Relaxed surfaces of PdSeS (Pca21)

Miller indices refer to the conventional cell with roughly a = 7.7 Å, b = 11.5 Å, c = 5.6 Å. A slab's termination, or an adsorbate's site, needn't be the most stable one. Unless it was free, the lattice is the bulk crystal's, which may come from another functional.

A (100) slab (16 Pd, 16 S and 16 Se atoms), relaxed in r2SCAN+rVV10:
48
Lattice="5.6097 0 0 0 11.4579 0 0 0 27.3246" pbc="T T F"
Se 0.574 0.78 7.087
Se 2.185 9.305 7.058
S 0.601 6.521 7.345
S 2.174 3.723 7.375
Pd 2.747 1.518 7.941
Pd 2.79 7.122 7.941
Pd 5.597 9.982 7.857
Pd 0.004 4.382 8.02
S 4.99 7.805 8.485
Se 4.99 2.125 8.644
S 3.398 4.963 8.568
Se 3.373 10.7 8.567
Se 2.186 2.13 10.981
Se 0.574 10.686 10.968
S 0.593 4.919 11.14
S 2.181 7.744 11.133
Pd 5.572 1.488 11.713
Pd 2.802 4.351 11.723
Pd 5.602 7.08 11.735
Pd 2.771 9.941 11.732
S 4.985 3.682 12.333
S 3.399 6.511 12.333
Se 3.379 0.738 12.483
Se 4.991 9.301 12.479
Se 0.575 0.738 14.841
Se 2.186 9.301 14.846
S 2.18 3.682 14.991
S 0.594 6.511 14.992
Pd 2.767 1.488 15.612
Pd 5.606 4.351 15.601
Pd 2.797 7.08 15.59
Pd 5.576 9.941 15.593
S 3.398 4.919 16.185
S 4.985 7.744 16.191
Se 4.991 2.13 16.344
Se 3.379 10.686 16.356
Se 2.185 2.125 18.68
S 0.593 4.963 18.756
S 2.185 7.805 18.84
Se 0.568 10.7 18.757
Pd 2.809 4.382 19.304
Pd 5.552 1.518 19.384
Pd 5.595 7.122 19.384
Pd 2.792 9.982 19.468
S 4.979 3.723 19.95
S 3.406 6.521 19.98
Se 3.379 0.78 20.238
Se 4.99 9.305 20.266
